Relaxed point defects in CaO2 (C2/c)

Each is one defect in a periodic cell, named by the atoms that it adds and removes. Nearby atoms may have rearranged, and its site needn't be the most stable one. Unless it was free, the lattice is the bulk crystal's, which may come from another functional.

One O vacancy (Ca24O47, charge -5, atomic moments summing to 0.9 μB), loosely relaxed in r2SCAN+rVV10:
71
Lattice="-6.7469 -5.3135 5.836 -6.7469 5.3135 5.836 -7.3702 -5.3135 -5.8353" pbc="T T T"
Ca -8.109 -4.841 -4.43
O -9.571 -3.831 -3.014
O -8.217 -3.134 -2.789
Ca -6.258 -3.97 -1.591
Ca -9.827 -5.67 -1.46
Ca -9.901 -2.331 -1.324
O -11.683 -6.596 -0.059
O -7.61 -5.032 -0.098
O -4.664 -2.951 -0.111
O -8.173 -1.206 -0.101
O -11.863 -2.934 -0.014
O -9.711 -4.011 0.103
O -5.989 -2.275 0.104
O -13.206 -2.225 0.122
O -9.491 -0.509 0.137
O -12.988 -5.885 0.153
O -2.495 -0.509 0.185
Ca -7.991 -3.154 1.341
Ca -11.221 -8.433 1.444
Ca -14.922 -6.765 1.356
Ca -11.471 -1.15 1.436
Ca -14.97 -3.025 1.453
Ca -4.384 -1.191 1.54
Ca -7.818 0.54 1.492
Ca -11.256 -4.809 1.574
O -12.973 -7.472 2.742
O -6.077 -4.047 2.738
O -9.471 1.429 2.721
O -16.788 -5.857 2.771
O -13.347 -4.043 2.846
O -16.807 -2.32 2.79
O -9.847 -2.32 2.767
O -13.386 -0.593 2.836
O -9.562 -5.706 2.903
O -3.991 -3.046 2.945
O -6.374 -0.657 2.864
O -11.617 -6.773 2.977
O -14.654 -4.791 2.992
O -7.424 -4.712 2.953
O -7.702 -1.385 2.976
O -14.707 -1.291 3.048
O -11.163 -2.957 3.08
O -11.308 0.438 3.079
O -4.249 0.427 3.088
O -7.399 2.35 3.065
Ca -9.501 -0.438 4.204
Ca -9.603 3.126 4.278
Ca -13.091 -5.791 4.4
Ca -16.634 -4.122 4.392
Ca -9.262 -3.999 4.417
Ca -5.838 -2.392 4.37
Ca -5.904 1.167 4.408
Ca -12.934 -2.217 4.469
O -11.387 -4.768 5.715
O -18.596 -4.638 5.713
O -7.324 -3.304 5.712
O -14.896 -3.026 5.703
O -7.885 0.499 5.715
O -7.957 4.093 5.698
O -10.915 -1.456 5.786
O -16.196 -2.293 5.859
O -9.556 -2.125 5.896
O -12.98 -0.381 5.924
O -9.185 1.24 5.894
O -12.683 -4.063 6.009
Ca -11.106 0.459 7.184
Ca -14.698 -1.235 7.403
Ca -10.981 -3.138 7.471
O -12.841 -2.238 8.666
O -10.745 -1.189 8.889
Ca -12.701 -0.451 10.231

O in place of one Ca atom (Ca23O49, charge +2, atomic moments summing to 3.5 μB), loosely relaxed in r2SCAN+rVV10:
72
Lattice="-6.7469 -5.3135 5.836 -6.7469 5.3135 5.836 -7.3702 -5.3135 -5.8353" pbc="T T T"
O -10.206 -4.018 -2.862
O -7.871 -2.927 -2.71
Ca -9.736 -5.876 -1.475
Ca -6.264 -4.128 -1.428
Ca -9.853 -2.27 -1.369
O -11.673 -6.508 -0.142
O -8.151 -4.765 -0.119
O -11.706 -2.997 -0.108
O -4.633 -2.96 -0.101
O -8.155 -1.2 -0.132
O -12.952 -9.39 0.089
O -13.006 -5.891 0.139
O -9.473 -4.11 0.124
O -13.022 -2.329 0.131
O -5.968 -2.318 0.1
O -9.462 -0.523 0.117
O -2.149 -0.462 0.256
O -1.552 0.439 1.023
Ca -11.383 -8.28 1.411
Ca -14.949 -6.531 1.444
Ca -14.927 -3.007 1.441
Ca -7.87 -2.974 1.448
Ca -11.403 -1.184 1.444
Ca -7.843 0.57 1.447
Ca -11.386 -4.75 1.467
Ca -4.4 -1.22 1.481
O -9.809 1.133 2.713
O -13.39 -7.685 2.806
O -16.842 -5.897 2.801
O -13.299 -4.088 2.814
O -6.253 -4.096 2.79
O -16.803 -2.287 2.764
O -9.777 -2.312 2.776
O -6.238 -0.554 2.807
O -9.814 -5.906 2.861
O -13.339 -0.616 2.86
O -11.149 -6.572 3.017
O -14.605 -4.789 3.025
O -7.58 -4.739 3.046
O -11.097 -2.962 3.029
O -3.996 -2.96 3.022
O -14.541 -1.214 3.016
O -7.554 -1.214 3.027
O -11.15 0.562 3.026
O -7.588 2.303 3.02
O -4.04 0.571 3.053
Ca -16.497 -4.101 4.335
Ca -9.471 -4.072 4.325
Ca -5.898 -2.326 4.348
Ca -9.476 -0.561 4.339
Ca -9.577 2.818 4.258
Ca -12.982 -5.863 4.382
Ca -5.997 1.202 4.399
Ca -12.898 -2.441 4.469
O -7.959 3.88 5.548
O -7.901 -2.854 5.592
O -11.28 -4.79 5.724
O -18.421 -4.728 5.668
O -14.875 -2.971 5.679
O -11.353 -1.227 5.727
O -7.872 0.532 5.707
O -16.2 -2.34 5.947
O -9.165 -2.297 5.911
O -12.686 -0.582 5.942
O -9.202 1.173 5.943
O -12.621 -4.179 5.992
Ca -11.08 -2.949 7.319
Ca -14.607 -1.194 7.313
Ca -11.082 0.56 7.315
O -13.011 -2.345 8.641
O -10.808 -1.207 8.896
Ca -12.744 -0.555 10.255

O in place of one Ca atom (Ca23O49, charge +4, atomic moments summing to 3.4 μB), loosely relaxed in r2SCAN+rVV10:
72
Lattice="-6.7469 -5.3135 5.836 -6.7469 5.3135 5.836 -7.3702 -5.3135 -5.8353" pbc="T T T"
O -8.129 -3.985 -4.367
O -8.016 -3.159 -3.234
O -10.278 -4.108 -2.909
Ca -9.742 -5.92 -1.416
Ca -6.209 -4.148 -1.414
Ca -9.874 -2.299 -1.373
O -8.141 -4.723 -0.173
O -8.177 -1.217 -0.159
O -11.695 -6.532 -0.129
O -11.739 -2.982 -0.126
O -4.643 -2.991 -0.118
O -12.808 -9.407 -0.044
O -13.022 -5.895 0.095
O -9.475 -4.108 0.114
O -13.038 -2.289 0.111
O -5.968 -2.332 0.077
O -9.48 -0.55 0.113
O -2.389 -0.611 0.07
Ca -11.329 -8.262 1.443
Ca -11.388 -4.756 1.439
Ca -4.354 -1.265 1.424
Ca -7.859 0.574 1.449
Ca -14.915 -6.287 1.45
Ca -7.862 -2.965 1.454
Ca -14.919 -2.932 1.458
Ca -11.359 -1.274 1.496
O -13.477 -7.798 2.68
O -16.812 -5.906 2.817
O -9.852 -5.937 2.823
O -13.276 -4.061 2.781
O -6.248 -4.107 2.801
O -16.8 -2.29 2.803
O -9.746 -2.332 2.842
O -6.247 -0.54 2.794
O -9.795 1.136 2.766
O -13.328 -0.613 2.852
O -11.192 -6.575 3.036
O -11.07 -2.996 3.039
O -3.983 -2.98 3.045
O -14.548 -1.162 3.026
O -11.14 0.541 3.005
O -7.6 2.363 3.049
O -14.589 -4.705 3.055
O -7.581 -4.73 3.071
O -7.547 -1.211 3.064
O -4.081 0.52 3.075
Ca -16.43 -4.103 4.339
Ca -9.501 -4.148 4.335
Ca -5.853 -2.281 4.282
Ca -9.583 2.861 4.285
Ca -13.003 -5.872 4.384
Ca -9.465 -0.558 4.366
Ca -6.041 1.217 4.406
Ca -12.882 -2.456 4.465
O -18.398 -4.804 5.688
O -11.322 -4.77 5.747
O -14.871 -2.95 5.69
O -11.275 -1.258 5.718
O -7.878 0.612 5.688
O -7.919 4.149 5.726
O -12.616 -0.621 5.93
O -12.669 -4.177 5.982
O -16.206 -2.355 5.966
O -9.189 1.253 5.966
O -7.728 -3.12 6.058
O -8.991 -2.468 6.074
Ca -11.144 -2.948 7.308
Ca -14.609 -1.166 7.287
Ca -11.073 0.56 7.315
O -13.013 -2.349 8.614
O -10.772 -1.221 8.882
Ca -12.731 -0.607 10.161
